Relaxed structures from a DFT study of an O vacancy in amorphous In-Ga-Zn oxide (In:Ga:Zn = 1:3:6)

They can include metastable forms and reference structures, such as a clean host or a free molecule. Learned potentials proposed many of the starting structures, and made any amorphous part.

A periodic cell (Ga21In7O83Zn42, charge +2), relaxed in r2SCAN:
153
Lattice="12.4726 0 0 0 12.4726 0 0 0 12.4726" pbc="T T T"
O 2.69 5.741 0.098
Zn 1.859 2.011 0.174
O 5.52 11.349 0.185
Ga 2.469 9.391 0.329
O 8.061 0.621 0.444
Zn 9.662 11.857 0.371
Ga 9.983 6.42 0.549
Zn 12.069 8.976 0.484
Ga 8.708 9.063 0.574
O 10.769 2.827 0.837
O 11.681 10.922 0.828
O 3.467 0.814 0.944
O 7.549 3.668 1.402
Zn 6.368 7.365 1.387
O 4.801 3.613 1.502
O 8.442 7.414 1.512
Zn 6.798 12.143 1.524
In 8.943 2.149 1.61
Zn 3.047 4.644 1.591
Zn 12.044 0.459 1.663
O 1.516 3.307 1.673
In 11.989 4.279 1.71
O 9.218 10.174 2.005
Ga 4.387 1.916 2.134
O 2.082 9.804 2.06
Zn 2.409 11.737 2.121
O 10.182 0.454 2.225
O 10.411 5.831 2.262
O 11.824 8.65 2.437
O 5.214 8.487 2.543
Ga 11.017 10.296 2.476
O 6.008 1.216 2.586
Ga 6.278 4.256 2.572
O 0.609 5.918 2.789
O 1.067 0.455 2.86
O 6.399 6.021 2.917
O 6.722 10.989 3.008
Ga 11.623 6.998 3.083
Zn 8.425 6.464 3.193
O 3.538 5.185 3.386
Ga 5.187 10.091 3.368
In 1.248 2.363 3.592
Zn 4.765 6.883 3.588
O 11.678 3.408 3.68
Zn 8.213 9.965 3.659
O 3.685 11.149 3.664
O 3.457 2.034 3.8
O 8.509 1.933 3.949
Zn 2.325 9.267 3.881
Zn 2.016 6.2 4.04
O 11.2 11.088 4.064
Ga 6.651 1.785 4.227
In 9.834 0.204 4.321
O 6.046 3.565 4.344
O 8.617 4.991 4.417
O 3.223 7.636 4.548
O 8.2 8.196 4.503
Zn 9.751 3.443 4.56
Zn 4.077 3.812 4.616
Zn 3.777 0.279 4.752
O 11.295 6.857 4.898
Zn 11.962 4.927 4.968
O 8.463 11.285 5.248
O 5.651 9.858 5.258
O 5.69 0.787 5.466
O 1.19 9.171 5.458
Zn 12.078 10.293 5.507
O 1.292 2.957 5.587
O 5.842 6.848 5.682
Zn 9.716 7.66 5.708
Ga 6.771 8.426 5.727
In 7.171 5.204 5.823
O 1.086 5.768 5.818
Zn 6.66 11.589 5.788
O 10.713 0.986 5.958
O 10.772 3.967 6.235
Zn 0.241 7.517 6.188
Zn 11.965 2.409 6.342
O 3.68 4.813 6.323
Zn 3.949 6.96 6.255
O 10.611 9.24 6.439
Zn 4.269 10.354 6.632
O 3.151 12.04 6.554
Ga 1.885 4.33 6.676
Zn 9.027 10.366 6.887
O 8.792 6.412 6.975
O 3.834 8.599 7.338
O 7.624 8.998 7.256
O 0.133 10.929 7.329
Zn 4.691 0.661 7.365
Zn 1.717 9.449 7.404
O 6.533 4.295 7.491
Zn 11.211 0.02 7.564
Zn 9.96 4.967 7.595
O 5.694 11.475 7.597
Zn 1.508 12.329 7.636
Zn 4.697 3.805 7.663
O 0.209 1.375 7.788
O 0.248 8.204 8.005
Ga 11.321 9.538 8.253
O 4.188 2.097 8.38
Ga 8.342 7.643 8.36
O 10.036 11.176 8.369
O 1.697 4.07 8.453
O 9.883 8.381 9.003
Ga 4.043 8.632 9.216
Zn 6.311 5.152 9.259
O 2.419 9.574 9.321
O 10.136 4.902 9.432
Ga 5.937 11.453 9.431
In 1.193 2.203 9.468
O 7.125 6.892 9.467
Zn 2.683 5.383 9.566
O 1.351 0.021 9.655
O 4.463 4.409 9.665
O 3.791 6.976 9.845
Zn 0.893 8.28 9.926
O 7.401 12.381 9.939
O 5.435 9.706 9.961
Zn 9.195 11.706 10.067
Ga 4.343 2.624 10.184
O 0.929 6.219 10.233
O 11.98 9.803 10.164
Zn 2.754 11.276 10.198
O 4.402 12.262 10.206
Zn 11.878 4.957 10.277
O 7.123 3.932 10.541
O 12.149 3.067 10.575
Ga 8.94 4.215 10.665
Zn 10.202 9.082 10.714
O 2.685 2.42 10.951
O 10.629 0.139 11.122
Zn 7.531 1.5 11.121
O 9.267 2.472 11.107
In 0.09 11.648 11.235
Zn 7.327 6.809 11.366
O 5.526 1.933 11.498
Ga 11.054 1.982 11.597
Zn 4.184 6.701 11.744
O 9.055 10.363 11.659
O 8.882 5.675 11.81
Ga 5.542 9.68 11.863
Ga 4.621 0.339 11.968
O 2.043 11.01 12.021
Ga 1.061 6.345 12.101
O 1.132 8.223 12.123
O 4.042 8.68 12.213
Zn 6.306 4.047 12.312
O 6.983 8.643 12.302
O 0.225 1.026 12.39
O 5.849 6.011 12.414
O 10.371 8.151 12.417
O 11.869 5.603 12.456

A periodic cell (Ga21In7O83Zn42, charge +2), relaxed in HSE06:
153
Lattice="12.4726 0 0 0 12.4726 0 0 0 12.4726" pbc="T T T"
O 11.88 5.603 0.005
O 2.685 5.754 0.109
Zn 1.854 2.005 0.163
O 5.524 11.358 0.17
Ga 2.459 9.396 0.325
Zn 9.663 11.852 0.369
O 8.068 0.622 0.453
Zn 12.063 8.973 0.494
Ga 9.98 6.421 0.552
Ga 8.711 9.063 0.57
O 10.759 2.83 0.838
O 11.674 10.92 0.837
O 3.474 0.819 0.934
O 7.545 3.65 1.414
Zn 6.371 7.372 1.384
O 4.796 3.608 1.512
O 8.439 7.414 1.501
Zn 6.784 12.147 1.521
In 8.946 2.142 1.608
Zn 3.041 4.633 1.586
Zn 12.041 0.45 1.665
O 1.503 3.303 1.671
In 11.978 4.276 1.716
O 9.219 10.164 2.002
Ga 4.383 1.913 2.134
O 2.087 9.805 2.057
Zn 2.402 11.735 2.145
O 10.18 0.461 2.239
O 10.406 5.837 2.26
O 11.809 8.643 2.441
O 5.216 8.488 2.548
Ga 11.011 10.291 2.478
O 5.998 1.211 2.59
Ga 6.273 4.248 2.574
O 0.59 5.899 2.823
O 1.063 0.464 2.864
O 6.392 6.013 2.905
O 6.719 10.982 3.001
Ga 11.618 6.992 3.088
Zn 8.409 6.461 3.188
O 3.533 5.183 3.379
Ga 5.193 10.088 3.373
In 1.244 2.366 3.582
Zn 4.752 6.877 3.563
O 11.673 3.402 3.671
Zn 8.216 9.974 3.658
O 3.693 11.143 3.667
O 3.448 2.027 3.793
Zn 2.322 9.257 3.88
O 8.508 1.927 3.95
Zn 2.017 6.179 4.058
O 11.194 11.085 4.061
Ga 6.653 1.786 4.219
In 9.84 0.205 4.321
O 6.042 3.556 4.334
O 8.598 4.993 4.428
O 3.221 7.63 4.541
O 8.204 8.2 4.503
Zn 9.74 3.448 4.565
Zn 4.078 3.809 4.604
Zn 3.783 0.275 4.754
O 11.291 6.855 4.901
Zn 11.971 4.921 4.961
O 8.471 11.294 5.247
O 5.665 9.86 5.26
O 5.7 0.787 5.459
O 1.183 9.162 5.455
Zn 12.076 10.288 5.506
O 1.276 2.974 5.564
O 5.855 6.854 5.689
Zn 9.717 7.66 5.711
Ga 6.783 8.429 5.723
In 7.176 5.22 5.835
O 1.087 5.765 5.833
Zn 6.669 11.596 5.785
O 10.715 0.979 5.951
O 10.772 3.969 6.229
Zn 3.964 6.987 6.243
Zn 0.237 7.514 6.191
Zn 11.96 2.406 6.333
O 3.678 4.792 6.316
O 10.616 9.24 6.444
Zn 4.299 10.361 6.65
O 3.163 12.043 6.562
Ga 1.888 4.321 6.672
Zn 9.036 10.363 6.886
O 8.798 6.413 6.983
O 7.633 8.993 7.249
O 3.834 8.612 7.345
O 0.139 10.934 7.323
Zn 4.708 0.663 7.356
Zn 1.703 9.448 7.405
O 6.543 4.3 7.482
Zn 11.218 0.025 7.562
Zn 9.958 4.96 7.596
O 5.714 11.48 7.606
Zn 1.505 12.34 7.632
Zn 4.705 3.81 7.664
O 0.216 1.387 7.786
O 0.24 8.209 8.009
Ga 11.319 9.543 8.254
O 4.226 2.096 8.381
O 1.705 4.059 8.446
Ga 8.346 7.646 8.359
O 10.043 11.18 8.367
O 9.879 8.393 9.001
Ga 4.036 8.635 9.22
Zn 6.326 5.143 9.256
O 2.419 9.576 9.318
O 10.144 4.885 9.433
Ga 5.933 11.454 9.439
In 1.183 2.205 9.468
O 7.141 6.886 9.467
Zn 2.683 5.38 9.568
O 1.337 0.03 9.656
O 4.467 4.411 9.659
O 3.781 6.984 9.85
Zn 0.891 8.287 9.927
O 7.4 12.373 9.943
O 5.429 9.707 9.964
Zn 9.197 11.705 10.064
Ga 4.341 2.629 10.177
O 0.926 6.216 10.24
O 11.978 9.813 10.164
Zn 2.737 11.281 10.201
O 4.396 12.248 10.21
Zn 11.882 4.948 10.281
O 7.136 3.938 10.547
O 12.15 3.056 10.578
Ga 8.95 4.211 10.667
Zn 10.211 9.08 10.715
O 2.68 2.421 10.934
O 10.631 0.14 11.127
Zn 7.533 1.494 11.121
O 9.271 2.47 11.104
In 0.082 11.656 11.232
Zn 7.336 6.814 11.365
O 5.52 1.93 11.481
Ga 11.051 1.981 11.602
O 9.062 10.357 11.657
O 8.892 5.671 11.81
Zn 4.176 6.715 11.75
Ga 5.542 9.685 11.863
Ga 4.623 0.346 11.96
O 2.014 11.001 12.011
Ga 1.06 6.348 12.102
O 1.125 8.222 12.132
O 4.038 8.698 12.22
Zn 6.332 4.074 12.316
O 6.986 8.655 12.301
O 0.217 1.023 12.393
O 5.851 6.027 12.406
O 10.369 8.146 12.415

A periodic cell (Ga21In7O83Zn42, charge +2), relaxed in r2SCAN:
153
Lattice="12.4726 0 0 0 12.4726 0 0 0 12.4726" pbc="T T T"
O 7.034 8.581 0.03
Zn 1.812 2.116 0.099
O 2.807 5.755 0.064
O 5.952 5.967 0.09
Zn 9.555 11.948 0.111
O 12.066 5.944 0.219
O 5.7 11.507 0.189
Ga 2.413 9.309 0.339
O 8.197 0.841 0.417
Ga 9.859 6.254 0.58
Ga 8.778 9.006 0.617
Zn 12.154 8.022 0.699
O 3.438 0.884 0.822
O 11.379 11.276 0.778
O 7.461 3.716 1.379
In 9.155 2.613 1.489
O 4.77 3.653 1.482
O 1.528 3.394 1.59
Zn 3.085 4.702 1.602
Zn 6.945 12.301 1.555
Zn 11.977 0.523 1.693
O 8.648 7.226 1.741
Zn 6.613 7.262 1.702
O 10.137 4.838 1.797
In 12.274 4.696 1.925
Zn 2.284 11.6 1.902
Ga 4.35 1.935 2.034
O 1.822 9.604 2.033
O 9.094 10.244 1.956
O 11.511 8.655 2.345
Ga 10.928 10.352 2.302
O 10.344 1.202 2.407
O 5.961 1.253 2.526
Ga 6.209 4.274 2.584
O 1.08 0.359 2.723
O 5.296 8.417 2.678
O 0.713 6.428 2.789
O 6.699 11.062 2.973
O 6.46 5.948 3.207
Zn 9.056 5.938 3.219
O 3.553 5.245 3.404
Ga 5.218 10.095 3.365
O 3.604 11.034 3.448
In 1.202 2.255 3.529
O 3.397 1.967 3.638
O 12.081 3.626 3.679
Ga 12.126 7.625 3.696
Zn 8.146 9.997 3.674
Zn 4.787 6.902 3.806
Zn 2.389 9.178 3.779
O 11.071 11.135 3.93
Zn 2.07 6.181 4.145
Ga 6.524 1.767 4.216
O 8.327 1.814 4.217
In 9.788 0.288 4.297
O 5.926 3.538 4.319
O 10.715 6.65 4.373
Zn 3.76 0.189 4.518
Zn 3.932 3.664 4.506
O 8.656 4.664 4.586
O 8.02 8.389 4.685
O 3.185 7.728 4.761
O 0.635 8.678 4.871
Zn 11.615 4.994 4.974
Zn 9.472 3.011 5.289
O 5.579 9.999 5.278
O 8.421 11.362 5.264
O 5.528 0.777 5.41
Zn 11.93 10.168 5.374
O 1.234 2.074 5.561
In 6.995 5.229 5.613
Zn 9.561 7.616 5.604
O 0.841 5.773 5.672
O 5.727 6.904 5.792
Zn 6.625 11.684 5.835
Ga 6.603 8.544 5.89
O 10.512 1.266 5.962
O 3.515 4.287 6.219
O 3.139 12.072 6.332
Zn 1.305 0.36 6.396
O 10.77 4.004 6.408
O 10.523 9.139 6.387
Zn 12.122 2.633 6.599
Zn 3.947 7.242 6.562
Zn 1.028 7.588 6.572
Zn 4.184 10.487 6.701
Zn 8.938 10.303 6.774
O 0.214 11.242 6.778
Ga 1.912 4.826 6.883
O 8.679 6.431 6.956
Zn 4.531 0.743 7.247
Zn 11.104 0.026 7.395
O 6.561 4.186 7.354
O 7.541 9.055 7.418
Zn 4.729 3.697 7.543
O 4.449 8.836 7.534
Zn 9.778 5.051 7.643
O 2.526 6.475 7.598
O 5.672 11.666 7.653
O 0.065 1.225 7.852
O 0.34 8.614 8.021
O 1.02 3.839 8.094
Ga 11.081 9.322 8.204
O 10.069 11.056 8.248
O 3.94 2.09 8.383
Ga 8.238 7.614 8.371
Zn 1.111 10.657 8.393
O 9.843 8.217 9.072
Zn 6.568 4.854 9.186
In 1.359 1.92 9.269
Ga 4.22 8.821 9.338
O 10.326 4.618 9.367
Zn 3.069 5.81 9.402
Zn 12.293 4.645 9.482
O 7.144 6.678 9.468
O 2.535 9.677 9.498
Ga 5.965 11.574 9.462
O 4.571 4.432 9.56
O 1.247 12.199 9.719
O 7.468 0.019 9.947
Zn 1.004 8.325 9.885
Zn 9.182 11.605 9.914
O 1.103 6.124 10.023
Ga 4.28 2.678 10.14
O 4.099 7.222 10.136
O 11.969 9.831 10.131
O 5.599 9.86 10.151
O 4.426 12.369 10.258
O 12.423 2.968 10.436
Zn 2.825 11.363 10.483
O 7.488 3.577 10.558
Ga 9.228 4.237 10.779
Zn 10.292 9.009 10.769
O 10.599 0.213 10.863
O 2.654 2.342 10.861
Zn 7.454 1.575 11.13
Ga 11.29 1.895 11.308
Zn 7.216 6.851 11.358
In 12.47 11.56 11.36
O 5.49 2.098 11.491
O 8.864 5.801 11.63
O 9.052 10.321 11.564
Ga 1.221 6.211 11.846
Ga 4.698 0.441 11.998
O 9.936 2.958 11.962
Zn 4.327 6.858 12.015
O 1.188 8.152 11.963
Ga 5.67 9.769 12.037
Zn 6.304 4.019 12.267
O 1.991 11.046 12.251
O 0.146 1.111 12.402
O 10.305 8.048 12.429
O 4.13 8.831 12.438

A periodic cell (Ga21In7O83Zn42, charge +2), relaxed in HSE06:
153
Lattice="12.4726 0 0 0 12.4726 0 0 0 12.4726" pbc="T T T"
O 7.04 8.596 0.017
Zn 1.812 2.111 0.086
O 2.821 5.764 0.069
O 5.961 5.979 0.084
Zn 9.55 11.935 0.103
O 12.103 5.942 0.225
O 5.699 11.515 0.172
Ga 2.415 9.316 0.336
O 8.193 0.832 0.408
Ga 9.845 6.261 0.583
Ga 8.782 8.999 0.614
Zn 12.163 7.993 0.721
O 3.453 0.909 0.805
O 11.373 11.288 0.791
O 7.472 3.712 1.389
In 9.137 2.583 1.455
O 4.783 3.656 1.486
O 1.53 3.398 1.579
Zn 3.09 4.696 1.597
Zn 6.922 12.299 1.55
Zn 11.954 0.537 1.699
O 8.638 7.232 1.733
Zn 6.61 7.261 1.7
O 10.159 4.867 1.793
In 12.286 4.707 1.921
Zn 2.258 11.585 1.918
Ga 4.355 1.941 2.029
O 1.836 9.598 2.032
O 9.098 10.232 1.953
Ga 10.923 10.352 2.306
O 10.32 1.222 2.424
O 11.527 8.667 2.356
O 5.965 1.262 2.525
Ga 6.215 4.272 2.585
O 1.071 0.375 2.707
O 5.296 8.418 2.68
O 0.704 6.433 2.801
O 6.693 11.056 2.97
O 6.451 5.944 3.203
Zn 9.076 5.929 3.214
O 3.542 5.247 3.401
Ga 5.218 10.089 3.369
In 1.214 2.259 3.511
O 3.607 11.027 3.455
O 3.398 1.97 3.625
O 12.114 3.637 3.661
Ga 12.121 7.628 3.705
Zn 8.148 10.006 3.674
Zn 4.779 6.899 3.796
Zn 2.382 9.177 3.785
O 11.063 11.143 3.929
Ga 6.518 1.77 4.215
Zn 2.064 6.182 4.153
In 9.787 0.29 4.311
O 8.312 1.791 4.269
O 5.927 3.537 4.313
O 10.718 6.648 4.377
Zn 3.761 0.19 4.515
Zn 3.936 3.673 4.497
O 8.637 4.676 4.592
O 8.031 8.393 4.683
O 3.183 7.725 4.758
O 0.631 8.675 4.878
Zn 11.63 4.987 4.968
Zn 9.437 3.015 5.296
O 5.59 9.99 5.277
O 8.426 11.36 5.265
O 5.531 0.771 5.398
Zn 11.931 10.172 5.379
O 1.21 2.042 5.527
In 6.989 5.238 5.61
Zn 9.561 7.609 5.609
O 0.842 5.766 5.685
O 5.736 6.907 5.789
Zn 6.628 11.684 5.823
Ga 6.618 8.539 5.876
O 10.503 1.243 5.976
O 3.497 4.25 6.219
O 3.149 12.077 6.327
Zn 1.316 0.349 6.403
O 10.765 3.986 6.386
O 10.523 9.136 6.383
Zn 12.091 2.578 6.546
Zn 3.951 7.263 6.556
Zn 1.023 7.58 6.587
Zn 4.206 10.494 6.7
Zn 8.938 10.294 6.773
O 0.213 11.234 6.793
Ga 1.914 4.817 6.89
O 8.7 6.43 6.969
Zn 4.549 0.734 7.235
O 6.569 4.205 7.342
Zn 11.115 0.012 7.409
O 7.545 9.039 7.409
Zn 4.738 3.706 7.537
O 4.417 8.846 7.546
Zn 9.791 5.031 7.635
O 2.537 6.466 7.587
O 5.686 11.66 7.652
O 0.08 1.223 7.845
O 0.316 8.6 8.035
O 1.045 3.846 8.122
Ga 11.066 9.307 8.195
O 10.071 11.04 8.251
O 4.019 2.087 8.377
Ga 8.242 7.608 8.371
Zn 1.062 10.66 8.442
O 9.836 8.224 9.081
Zn 6.562 4.857 9.181
In 1.322 1.935 9.28
Ga 4.203 8.832 9.345
O 10.327 4.628 9.37
Zn 3.074 5.821 9.397
Zn 12.301 4.652 9.492
O 7.155 6.675 9.468
O 2.522 9.685 9.51
Ga 5.955 11.575 9.46
O 4.571 4.435 9.554
O 1.22 12.217 9.745
O 7.464 0.01 9.937
Zn 1.002 8.325 9.895
Zn 9.181 11.597 9.914
O 1.108 6.137 10.034
Ga 4.277 2.682 10.125
O 4.089 7.237 10.139
O 11.982 9.847 10.144
O 5.588 9.867 10.149
O 4.418 12.359 10.261
O 12.396 2.965 10.437
Zn 2.804 11.374 10.486
O 7.497 3.58 10.56
O 2.645 2.346 10.833
Ga 9.233 4.241 10.777
Zn 10.316 9.003 10.778
O 10.595 0.212 10.87
Zn 7.442 1.573 11.106
Ga 11.279 1.89 11.314
Zn 7.228 6.86 11.356
In 12.464 11.566 11.38
O 5.487 2.1 11.473
O 8.873 5.799 11.629
O 9.066 10.309 11.561
Ga 1.244 6.223 11.849
Ga 4.699 0.45 11.986
O 9.931 2.957 11.963
Zn 4.331 6.869 12.014
O 1.194 8.155 11.977
Ga 5.671 9.775 12.03
Zn 6.317 4.032 12.271
O 1.98 11.05 12.261
O 0.131 1.119 12.408
O 10.312 8.039 12.44
O 4.132 8.848 12.44

A periodic cell (Ga21In7O83Zn42, charge +2), relaxed in r2SCAN:
153
Lattice="12.4726 0 0 0 12.4726 0 0 0 12.4726" pbc="T T T"
Zn 1.85 2.097 0.136
O 2.721 5.734 0.082
O 5.512 11.345 0.164
O 8.021 0.582 0.42
Ga 2.516 9.359 0.397
Zn 9.652 11.839 0.371
Zn 12.059 8.972 0.477
Ga 9.965 6.43 0.584
Ga 8.706 9.06 0.597
O 11.686 10.908 0.78
O 3.451 0.851 0.881
O 10.899 2.671 0.971
O 7.56 3.663 1.394
Zn 6.36 7.338 1.395
O 4.815 3.596 1.514
O 8.431 7.402 1.531
Zn 6.782 12.09 1.524
In 8.912 2.119 1.559
Zn 3.079 4.654 1.584
Zn 2.022 11.833 1.606
Zn 11.893 0.825 1.663
O 1.525 3.335 1.668
In 12.007 4.316 1.739
O 9.236 10.154 2.025
Ga 4.381 1.89 2.116
O 2.245 9.944 2.102
O 10.096 0.394 2.222
O 10.44 5.857 2.284
O 11.861 8.703 2.448
O 5.191 8.433 2.542
Ga 11.049 10.366 2.457
O 5.995 1.175 2.572
Ga 6.299 4.227 2.587
O 0.647 5.976 2.734
O 0.979 0.518 2.751
O 6.399 5.993 2.934
O 6.704 10.917 2.986
Ga 11.664 7.045 3.082
Zn 8.428 6.465 3.227
O 3.525 5.148 3.398
Ga 5.229 9.978 3.474
In 1.272 2.374 3.591
Zn 4.751 6.836 3.592
O 11.704 3.426 3.696
Zn 8.219 9.934 3.682
O 3.452 1.981 3.784
O 8.495 1.906 3.949
Zn 2.362 9.347 3.936
Zn 2.017 6.199 4.043
O 11.208 11.104 4.076
Ga 6.636 1.729 4.226
O 3.759 10.844 4.235
In 9.804 0.18 4.339
O 6.047 3.52 4.344
O 8.622 4.95 4.405
O 8.263 8.143 4.523
Zn 9.751 3.4 4.562
Zn 4.088 3.779 4.62
O 3.229 7.622 4.556
Zn 3.709 0.248 4.745
O 11.339 6.855 4.894
Zn 11.937 4.931 4.997
O 5.838 9.756 5.303
O 8.462 11.257 5.267
O 5.674 0.737 5.451
O 1.18 9.162 5.471
Zn 12.075 10.282 5.513
O 1.312 2.907 5.603
O 5.876 6.791 5.75
Zn 9.77 7.627 5.736
In 7.196 5.139 5.831
O 1.094 5.735 5.811
Ga 6.871 8.331 5.799
Zn 6.662 11.553 5.853
O 10.7 0.976 5.965
O 10.769 3.933 6.24
Zn 0.293 7.503 6.2
Zn 11.977 2.38 6.334
O 3.696 4.776 6.318
Zn 3.978 7.003 6.259
Zn 4.18 10.365 6.35
O 10.63 9.221 6.461
O 3.071 12.116 6.587
Ga 1.903 4.303 6.67
Zn 9.042 10.337 6.902
O 8.835 6.364 6.986
O 3.784 8.67 7.301
O 7.701 8.939 7.32
Zn 4.635 0.636 7.364
Zn 1.734 9.464 7.418
O 0.117 10.92 7.354
O 6.583 4.225 7.504
Zn 11.18 0.003 7.575
Zn 4.728 3.791 7.65
Zn 9.969 4.904 7.623
O 5.633 11.449 7.576
Zn 1.472 12.338 7.675
O 0.157 1.374 7.83
O 0.289 8.194 8.019
Ga 11.35 9.515 8.266
O 4.203 2.099 8.383
Ga 8.42 7.581 8.396
O 10.029 11.148 8.398
O 1.687 4.082 8.451
O 9.963 8.314 9.035
Ga 4.046 8.676 9.175
Zn 6.353 5.106 9.256
O 2.419 9.591 9.374
Ga 5.911 11.457 9.396
In 1.174 2.219 9.469
O 10.137 4.864 9.462
Zn 2.693 5.395 9.546
O 7.185 6.83 9.483
O 1.329 0.026 9.697
O 4.486 4.428 9.655
O 3.797 7.003 9.79
Zn 0.925 8.273 9.94
O 7.377 12.397 9.92
O 5.452 9.705 9.95
Zn 9.158 11.691 10.073
Ga 4.34 2.644 10.171
O 11.999 9.788 10.192
Zn 2.729 11.29 10.247
O 4.382 12.26 10.203
Zn 11.88 4.984 10.306
O 0.943 6.233 10.261
O 7.146 3.872 10.548
O 12.143 3.087 10.598
Ga 8.946 4.218 10.713
Zn 10.209 9.079 10.728
O 2.672 2.489 10.923
O 10.6 0.158 11.117
Zn 7.519 1.509 11.115
In 0.046 11.641 11.243
O 9.27 2.515 11.315
Zn 7.327 6.814 11.382
O 5.513 1.952 11.492
Ga 11.075 1.975 11.6
Zn 4.196 6.698 11.686
O 9.05 10.351 11.658
O 8.879 5.676 11.841
Ga 5.553 9.676 11.848
Ga 4.641 0.347 11.95
Ga 1.079 6.342 12.133
O 2.031 11.026 12.124
O 1.161 8.219 12.197
O 4.056 8.669 12.197
Zn 6.287 4.032 12.311
O 6.987 8.635 12.312
O 0.263 1.016 12.359
O 5.844 5.996 12.403
O 10.362 8.145 12.434
O 11.875 5.59 12.461

A periodic cell (Ga21In7O83Zn42, charge +2), relaxed in HSE06:
153
Lattice="12.4726 0 0 0 12.4726 0 0 0 12.4726" pbc="T T T"
O 11.892 5.584 0.001
Zn 1.843 2.09 0.123
O 2.721 5.742 0.085
O 5.516 11.353 0.15
O 8.029 0.584 0.432
Ga 2.509 9.365 0.397
Zn 9.652 11.834 0.371
Zn 12.054 8.965 0.49
Ga 9.951 6.434 0.594
Ga 8.71 9.062 0.593
O 11.68 10.903 0.786
O 3.454 0.855 0.87
O 10.88 2.676 0.965
O 7.558 3.645 1.409
Zn 6.364 7.345 1.391
O 4.816 3.59 1.517
O 8.429 7.404 1.526
Zn 6.767 12.092 1.523
In 8.911 2.111 1.564
Zn 3.07 4.639 1.574
Zn 2.003 11.833 1.603
Zn 11.883 0.833 1.664
O 1.512 3.33 1.665
In 11.998 4.315 1.74
O 9.237 10.149 2.022
Ga 4.38 1.887 2.11
O 2.245 9.948 2.099
O 10.092 0.402 2.237
O 10.44 5.861 2.28
O 5.192 8.434 2.544
O 11.843 8.695 2.453
Ga 11.045 10.362 2.459
O 5.986 1.169 2.575
Ga 6.295 4.221 2.59
O 0.969 0.529 2.75
O 0.637 5.961 2.756
O 6.391 5.986 2.926
O 6.702 10.908 2.982
Ga 11.664 7.037 3.086
Zn 8.407 6.469 3.231
O 3.521 5.142 3.385
Zn 4.725 6.825 3.547
Ga 5.238 9.971 3.483
In 1.268 2.375 3.577
O 11.696 3.426 3.682
Zn 8.224 9.944 3.683
O 3.442 1.971 3.769
Zn 2.368 9.349 3.938
O 8.494 1.899 3.955
Zn 2.017 6.173 4.061
O 11.204 11.101 4.073
Ga 6.638 1.73 4.217
O 3.773 10.833 4.242
In 9.811 0.179 4.342
O 6.044 3.51 4.332
O 8.6 4.955 4.419
O 3.226 7.613 4.543
O 8.271 8.147 4.527
Zn 9.737 3.409 4.566
Zn 4.088 3.769 4.604
Zn 3.712 0.243 4.744
O 11.342 6.85 4.895
Zn 11.945 4.922 4.996
O 5.853 9.757 5.306
O 8.472 11.265 5.268
O 5.682 0.737 5.441
O 1.179 9.154 5.468
Zn 12.078 10.277 5.511
O 1.29 2.919 5.576
Zn 9.778 7.625 5.739
O 1.096 5.727 5.826
O 5.896 6.802 5.777
Ga 6.888 8.337 5.801
Zn 6.671 11.561 5.847
In 7.201 5.158 5.851
O 10.701 0.965 5.963
O 10.764 3.933 6.236
Zn 4.004 7.064 6.238
Zn 0.297 7.499 6.202
Zn 11.968 2.376 6.328
O 3.695 4.728 6.303
Zn 4.204 10.384 6.363
O 10.638 9.221 6.465
O 3.079 12.127 6.59
Ga 1.909 4.286 6.664
Zn 9.056 10.336 6.901
O 8.845 6.368 6.995
O 3.777 8.697 7.309
O 7.715 8.938 7.319
O 0.124 10.924 7.35
Zn 4.651 0.64 7.351
Zn 1.721 9.464 7.422
O 6.596 4.23 7.501
Zn 11.189 0.008 7.578
Zn 4.739 3.792 7.649
Zn 9.968 4.896 7.628
O 5.648 11.455 7.578
Zn 1.469 12.351 7.672
O 0.163 1.386 7.83
O 0.282 8.199 8.021
Ga 11.351 9.52 8.268
O 4.25 2.095 8.388
O 1.696 4.067 8.443
Ga 8.427 7.585 8.398
O 10.038 11.15 8.399
O 9.962 8.325 9.035
Ga 4.038 8.681 9.184
Zn 6.358 5.106 9.257
O 2.416 9.59 9.38
Ga 5.906 11.456 9.399
In 1.163 2.222 9.471
O 10.142 4.851 9.467
Zn 2.691 5.393 9.544
O 7.202 6.828 9.484
O 4.485 4.429 9.648
O 1.313 0.032 9.7
O 3.795 7.009 9.789
Zn 0.922 8.275 9.94
O 7.374 12.386 9.92
O 5.447 9.706 9.952
Zn 9.158 11.688 10.07
Ga 4.339 2.648 10.164
O 12.001 9.797 10.196
O 4.376 12.241 10.206
Zn 11.878 4.978 10.328
O 0.941 6.234 10.267
Zn 2.709 11.294 10.251
O 12.142 3.076 10.603
O 7.149 3.887 10.559
Ga 8.948 4.214 10.713
Zn 10.223 9.076 10.73
O 2.668 2.483 10.906
O 10.6 0.157 11.122
Zn 7.516 1.5 11.116
In 0.037 11.647 11.244
O 9.269 2.509 11.292
Zn 7.337 6.817 11.381
O 5.508 1.945 11.476
Ga 11.066 1.973 11.6
Zn 4.19 6.712 11.69
O 9.057 10.346 11.656
O 8.888 5.669 11.844
Ga 5.554 9.682 11.847
Ga 4.639 0.35 11.94
Ga 1.083 6.345 12.133
O 2.009 11.024 12.124
O 1.16 8.217 12.213
O 4.054 8.687 12.203
Zn 6.305 4.056 12.319
O 6.991 8.647 12.312
O 0.252 1.013 12.361
O 5.847 6.014 12.398
O 10.358 8.138 12.434
